Relaxed structures: amorphous Si84Sr16 oxide

A learned potential made each cell by melting and quenching, and set its density. DFT then relaxed only the atoms.

A cell of the glass (O52Si24Sr4), relaxed in r2SCAN:
80
Lattice="10.6477 0 0 0 10.6477 0 0 0 10.6477" pbc="T T T"
O 8.318 6.357 0.106
O 7.505 8.928 0.103
O 7.108 3.965 0.241
Si 0.535 3.675 0.262
Si 5.487 3.711 0.525
Si 4.916 6.566 0.716
Sr 8.741 1.061 1.037
O 0.156 2.311 0.955
Si 7.631 7.577 0.952
O 1.069 5.014 1.055
O 3.727 7.578 1.236
O 5.405 2.295 1.332
O 4.839 5 1.283
O 10.416 9.93 1.441
O 6.206 7.168 1.536
O 4.524 10.352 1.462
Si 3.744 9.01 2.009
Si 5.449 0.871 2.137
O 0.664 7.516 2.254
O 6.927 0.337 2.417
Si 0.786 5.91 2.351
O 8.478 7.774 2.396
O 2.243 9.519 2.353
Si 0.656 9.142 2.476
O 9.924 5.477 2.827
Si 8.862 6.531 3.391
O 4.585 8.666 3.394
O 1.877 5.542 3.478
O 7.458 5.751 3.615
O 4.865 1.208 3.669
O 6.013 3.579 3.976
O 0.104 9.522 4.003
Sr 7.138 9.42 4.253
O 8.542 3.43 4.413
Si 7.258 4.442 4.494
Si 5.662 2.154 4.691
O 9.326 7.069 4.857
Si 4.171 8.332 4.937
O 9.745 1.172 4.966
Si 2.325 5.755 5.007
O 3.531 6.831 5.122
O 7.07 1.405 5.171
O 3.07 9.481 5.25
Si 10.378 10.348 5.334
Si 8.537 2.134 5.404
O 2.803 4.296 5.537
O 2.56 1.563 5.622
O 5.53 8.401 5.768
O 1.087 6.403 5.85
O 4.852 2.583 6.002
O 7.133 4.861 6.093
O 9.114 9.672 6.126
Si 2.56 0.026 6.201
Si 3.271 2.899 6.214
Si 10.17 6.564 6.19
O 0.962 10.417 6.354
O 9.69 5.088 6.649
O 8.568 2.76 6.916
Si 8.338 4.361 7.123
O 9.784 7.562 7.387
O 3.458 10.59 7.518
Si 9.242 9.091 7.712
O 3.039 3.06 7.776
Sr 5.992 7.077 7.764
O 7.649 8.981 8.182
O 7.841 4.905 8.559
O 10.092 9.919 8.708
O 5.413 9.834 9.139
Si 3.85 10.343 9.106
Si 3.245 2.803 9.349
Si 7.027 9.897 9.469
O 7.543 0.698 9.711
O 3.47 1.231 9.688
O 4.6 3.547 9.82
O 5.195 6.566 9.814
O 2.858 9.38 9.83
O 1.828 3.333 9.939
Sr 1.019 0.13 10.228
O 9.763 4.202 10.169
Si 8.28 4.843 10.155

A cell of the glass (O51Si23Sr5), relaxed in r2SCAN:
79
Lattice="10.63 0 0 0 10.63 0 0 0 10.63" pbc="T T T"
O 0.933 8.904 0.047
O 2.369 3.157 0.243
Sr 5.967 0.91 0.284
Si 7.532 4.506 0.3
O 8.471 5.847 0.252
Si 0.88 3.803 0.398
O 3.286 10.028 0.391
O 10.416 2.572 0.608
O 4.832 6.574 1.035
Si 2.074 9.25 1.14
O 7.1 3.992 1.749
O 0.779 4.822 1.662
O 2.564 7.819 1.672
Si 3.759 6.882 2.232
O 1.404 10.173 2.288
O 6.118 0.187 2.447
O 3.043 5.509 2.758
Si 1.492 5.135 3.096
Si 6.7 4.304 3.313
O 4.42 7.706 3.447
O 7.275 8.642 3.495
O 5.157 3.861 3.631
O 6.929 5.873 3.561
Si 6.58 10.091 3.764
Si 1.411 10.152 3.905
O 1.229 3.805 4.009
O 0.997 6.439 3.965
O 9.155 7.055 3.951
O 7.605 3.239 4.152
Si 7.553 7.229 4.301
O 0.297 9.063 4.44
O 2.85 9.681 4.395
O 1.008 1.018 4.501
O 7.584 0.517 4.647
Si 10.531 7.462 4.614
Si 4.12 8.705 4.719
O 3.166 2.469 4.933
O 5.394 9.727 4.868
Si 1.557 2.539 4.996
Si 4.561 3.295 5.057
Si 7.231 2.033 5.203
O 5.635 2.149 5.545
O 7.185 7.302 5.825
O 3.914 7.92 6.073
O 4.52 4.394 6.209
O 10.434 7.295 6.229
O 0.816 2.704 6.431
Sr 9.708 0.641 6.486
O 7.991 2.28 6.579
Sr 3.002 6.02 7.129
O 0.213 5.002 7.256
Sr 5.956 8.644 7.381
Si 10.317 6.493 7.625
Sr 6.146 3.533 7.83
Si 0.671 3.588 8.028
O 7.991 9.988 7.996
O 2.33 3.497 8.266
O 8.892 6.598 8.404
O 10.212 2.368 8.537
O 10.499 9.775 8.518
O 0.813 7.249 8.553
O 2.5 9.218 8.588
O 4.359 6.453 8.953
O 4.945 10.295 9.034
Si 1.036 8.771 9.078
O 2.59 1.092 9.181
Si 8.981 9.888 9.209
Si 3.411 10.33 9.387
Si 3.07 2.632 9.47
O 4.656 2.662 9.523
O 0.442 4.422 9.603
Si 8.253 7.097 9.835
O 6.646 7.375 9.754
Si 9.457 2.209 9.99
O 8.9 0.668 10.104
O 8.109 3.194 10.088
O 6.2 4.908 10.086
Si 5.373 6.357 10.136
O 8.853 8.568 10.182

A cell of the glass (O52Si24Sr4), relaxed in r2SCAN:
80
Lattice="10.6477 0 0 0 10.6477 0 0 0 10.6477" pbc="T T T"
O 0.683 1.367 0.2
Si 10.115 2.48 0.176
Si 7.375 0.939 0.443
O 2.136 7.636 0.514
O 1.067 5.295 0.575
O 4.84 6.505 0.693
Si 0.739 6.873 0.674
O 6.766 4.778 0.758
O 6.036 1.752 0.944
Sr 6.51 8.328 0.881
Si 3.185 8.797 0.884
O 2.262 10.092 0.983
Si 1.77 0.917 1.448
O 3.164 1.857 1.399
O 7.924 10.491 1.448
O 10.019 3.156 1.606
Si 4.721 2.033 1.896
O 0.199 7.25 2.213
O 4.122 8.675 2.233
Si 6.446 4.378 2.292
O 5.038 3.542 2.43
O 0.89 0.708 2.736
O 7.663 3.394 2.808
Sr 9.7 9.786 2.831
Si 9.26 3.618 2.931
O 7.978 7.863 2.985
O 4.846 0.918 3.059
O 9.48 5.22 3.055
O 6.433 5.652 3.313
Si 10.642 6.22 3.498
Si 4.244 8.39 3.844
O 1.384 5.479 3.857
Si 7.031 7.024 3.941
O 9.96 2.888 4.171
O 3.298 7.15 4.207
O 5.743 7.992 4.301
Si 4.526 0.609 4.596
O 3.874 9.762 4.655
Si 2.627 5.824 4.839
O 10.158 6.912 4.912
O 3.556 4.511 4.977
O 5.982 0.616 5.338
O 3.619 1.791 5.276
O 7.657 6.698 5.475
O 8.122 2.195 5.703
Si 9.576 2.949 5.762
O 5.708 3.21 5.84
Si 4.078 3.259 5.859
O 9.301 4.575 6.028
Si 9.14 6.164 5.99
Si 6.633 1.901 6.11
O 2.137 6.259 6.307
O 10.54 2.217 6.748
O 3.615 3.469 7.391
O 9.251 6.722 7.528
O 6.628 1.447 7.659
Sr 6.941 8.09 7.686
Si 2.063 6.893 7.775
O 0.838 7.953 7.884
O 3.425 7.748 8.098
O 5.016 9.969 8.066
Sr 0.288 0.473 8.281
O 9.161 9.109 8.518
O 2.402 10.229 8.543
Si 10.026 7.78 8.582
Si 5.658 0.713 8.705
O 1.64 5.643 8.726
Si 3.621 9.286 8.719
Si 4.017 3.344 8.967
O 4.573 1.812 9.191
O 5.065 4.482 9.403
O 6.655 6.707 9.506
O 10.645 3.546 9.689
O 6.673 0.115 9.831
O 2.633 3.514 9.805
Si 1.347 4.485 9.83
O 10.303 7.296 10.157
O 4.185 9.053 10.272
Si 5.76 5.653 10.377
O 8.652 1.824 10.462

A cell of the glass (O51Si23Sr5), relaxed in r2SCAN:
79
Lattice="10.63 0 0 0 10.63 0 0 0 10.63" pbc="T T T"
O 6.015 1.16 0.212
O 8.028 2.638 0.331
O 4.887 8.822 0.296
Si 1.443 3.373 0.528
O 8.653 5.23 0.497
O 10.453 3.156 0.627
O 5.202 5.082 0.551
O 2.164 2.035 0.993
Si 8.999 3.745 1.011
Si 8.706 6.845 1.035
O 7.408 8.054 1.048
Sr 7.995 0.011 1.169
Sr 3.969 0.471 1.265
O 10.231 7.472 1.441
Si 5.846 8.277 1.489
O 1.642 4.572 1.593
O 1.353 9.276 1.871
Si 5.206 5.406 2.145
O 5.251 7.004 2.229
Si 0.782 7.938 2.533
O 5.78 9.539 2.544
Sr 0.488 0.899 2.611
O 8.356 6.428 2.65
O 8.837 3.805 2.651
O 1.923 6.78 2.759
O 3.863 4.926 2.886
Si 2.274 5.21 2.905
O 6.41 4.706 2.961
Si 7.969 5.036 3.342
O 8.824 0.433 3.415
O 0.218 8.095 4.067
Si 5.413 9.621 4.22
O 3.966 10.429 4.215
O 1.732 4.512 4.288
O 1.555 0.752 4.641
O 6.519 0.081 4.695
Si 8.132 0.183 4.841
O 8.19 5.134 4.949
O 5.325 8.238 4.93
Si 2.698 10.527 5.279
Si 0.945 7.962 5.509
O 8.663 9.444 5.544
O 2.215 8.96 5.635
Si 1.355 4.926 5.817
O 1.674 6.528 5.832
O 8.427 1.28 6.009
O 10.454 4.555 6.114
Si 8.873 4.803 6.391
Sr 4.167 7.316 6.72
O 10.479 8.045 6.692
O 3.254 0.364 6.752
O 8.095 3.55 7.02
O 2.298 4.331 7.003
Si 9.152 8.961 6.981
Si 8.42 2.034 7.422
O 8.763 5.873 7.586
O 7.959 8.198 7.755
O 9.764 10.052 8.004
O 9.861 2.001 8.195
Si 2.944 0.81 8.268
O 5.221 8.62 8.252
O 3.404 2.368 8.406
Si 2.904 3.902 8.46
O 7.39 1.482 8.562
O 1.379 0.591 8.654
O 4.148 4.973 8.707
Si 8.011 6.845 8.65
Si 10.397 0.642 8.9
O 6.567 6.144 9.073
O 2.825 8.1 9.285
O 6.137 3.525 9.368
Si 4.19 8.929 9.381
O 3.751 10.573 9.392
Si 5.542 4.984 9.598
O 1.839 3.981 9.682
Si 6.811 2.183 9.928
O 8.926 7.256 9.944
Sr 0.654 8.566 10.024
O 10.065 0.238 10.415

A cell of the glass (O52Si24Sr4), relaxed in r2SCAN:
80
Lattice="10.6477 0 0 0 10.6477 0 0 0 10.6477" pbc="T T T"
O 2.932 9.078 0.022
Si 3.113 7.485 0.172
Sr 5.463 10.561 0.236
O 7.504 1.108 0.496
Si 0.422 3.726 0.46
O 9.689 2.81 0.566
O 4.398 3.165 0.588
Sr 7.899 6.218 0.65
O 7.092 3.691 0.834
Si 8.171 2.393 1.091
O 6.628 8.298 1.052
Sr 1.512 0.119 1.227
O 9.45 9.123 1.186
Si 5.591 3.676 1.551
O 3.471 7.041 1.704
O 5.38 5.249 1.879
O 3.622 0.843 2.048
O 1.005 3.735 1.991
Si 6.471 8.596 2.6
Si 4.556 6.386 2.711
O 8.24 2.36 2.755
Si 9.388 9.139 2.798
O 5.456 9.89 2.763
O 5.713 2.789 2.929
O 8.275 6.268 2.905
O 10.221 10.555 3.111
Si 4.024 10.486 3.185
O 7.853 9.133 3.317
O 2.634 9.446 3.329
O 5.615 7.426 3.357
O 10.19 7.919 3.516
Si 0.661 3.836 3.565
O 10.5 5.189 3.748
Si 7.033 2.434 3.836
Si 9.482 6.445 3.902
O 10.589 2.443 4.037
O 3.8 5.724 3.962
Si 10.504 0.879 4.406
O 1.974 3.96 4.505
O 6.979 1.047 4.736
O 3.899 0.099 4.838
Si 2.431 9.998 4.864
O 1.304 0.488 5.005
O 7.234 3.582 4.979
Si 2.907 5.109 5.134
O 9.436 0.452 5.517
O 9.293 6.481 5.524
O 2.055 6.306 5.854
Si 7.918 0.668 6.031
O 2.099 8.974 6.061
O 3.804 4.446 6.284
Si 7.346 3.453 6.605
Si 2.205 7.537 6.867
O 7.501 9.973 6.856
O 7.998 2.001 6.961
Si 9.045 6.091 7.06
O 8.149 4.729 7.155
O 5.904 3.347 7.334
O 3.706 7.729 7.48
Si 4.677 4.337 7.628
O 8.213 7.386 7.618
O 5.384 5.778 7.949
O 10.304 5.791 8.029
Si 7.562 8.804 8.002
O 1.194 7.652 8.1
Si 4.908 7.237 8.444
O 6.014 8.434 8.397
Sr 2.138 10.128 8.564
O 3.734 3.793 8.815
O 8.3 9.385 9.324
Si 0.44 6.484 9.363
O 3.468 1.212 9.672
O 0.194 10.127 9.86
Si 3.332 2.766 10.034
O 4.444 7.051 9.962
O 9.965 7.525 9.984
O 1.87 6.616 10.234
Si 9.664 9.123 10.209
O 1.717 3.002 10.372
O 10.624 5.1 10.393

A cell of the glass (O51Si23Sr5), relaxed in r2SCAN:
79
Lattice="10.63 0 0 0 10.63 0 0 0 10.63" pbc="T T T"
Si 3.196 6.695 0.221
Si 7.028 4.607 0.265
O 2.77 5.156 0.294
O 0.61 3.708 0.385
O 5.213 10.213 0.493
O 8.585 4.135 0.558
O 1.945 7.733 0.609
O 0.824 0.219 0.821
O 2.966 2.458 0.809
O 5.943 3.694 0.936
Si 6.61 9.608 0.932
Si 2.134 3.795 0.968
O 6.93 6.094 0.974
O 4.415 7.061 1.212
O 7.39 0.195 1.664
Sr 5.126 1.774 1.851
Si 5.899 6.885 1.913
Si 1.004 7.571 1.913
O 0.148 6.186 2.018
O 6.493 8.417 2.049
O 0.11 8.863 2.25
Si 0.315 10.501 2.367
O 1.964 4.261 2.575
O 9.613 0.671 2.77
Si 8.014 0.912 2.986
Si 1.201 5.553 3.138
O 2.056 7.027 3.12
O 7.382 2.335 3.161
O 5.656 6.43 3.426
O 1.409 0.128 3.545
O 4.858 10.528 3.731
Sr 6.855 4.423 4.21
Sr 4.053 8.199 4.156
O 7.466 0.058 4.321
O 8.718 5.87 4.29
O 0.673 5.369 4.625
Sr 8.393 8.335 4.771
Si 5.906 0.143 4.878
O 10.198 9.711 5.145
Si 1 10.332 5.122
Si 9.836 5.55 5.346
O 2.166 9.218 5.524
O 5.5 1.429 5.822
O 5.949 9.44 5.908
O 1.249 0.93 6.189
O 9.805 4.265 6.329
O 9.823 6.897 6.318
O 6.934 4.66 6.528
O 3.438 7.406 6.75
Si 2.4 8.675 7.068
Si 5.007 1.599 7.38
Si 1.763 1.67 7.522
O 1.304 3.217 7.488
O 3.39 1.684 7.637
Si 6.163 9.46 7.55
Si 0.012 4.158 7.709
O 1.003 8.172 7.703
Si 10.475 7.084 7.804
O 7.777 9.431 7.8
Si 6.173 4.459 7.88
O 4.841 5.45 7.859
O 5.617 2.906 8.045
Si 4.397 6.961 8.015
O 3.065 9.715 8.01
O 5.561 0.232 8.121
O 5.61 8.054 8.096
O 0.482 5.648 8.183
O 9.688 3.588 8.85
O 9.332 7.584 8.843
O 1.112 1.074 8.95
Si 8.604 9.004 9.153
O 6.927 4.803 9.279
O 3.533 7.142 9.358
O 9.809 10.029 9.468
Sr 3.219 0.097 10.076
Si 10.615 0.638 10.074
O 7.556 9.002 10.368
Si 9.769 3.371 10.451
O 9.579 1.753 10.554
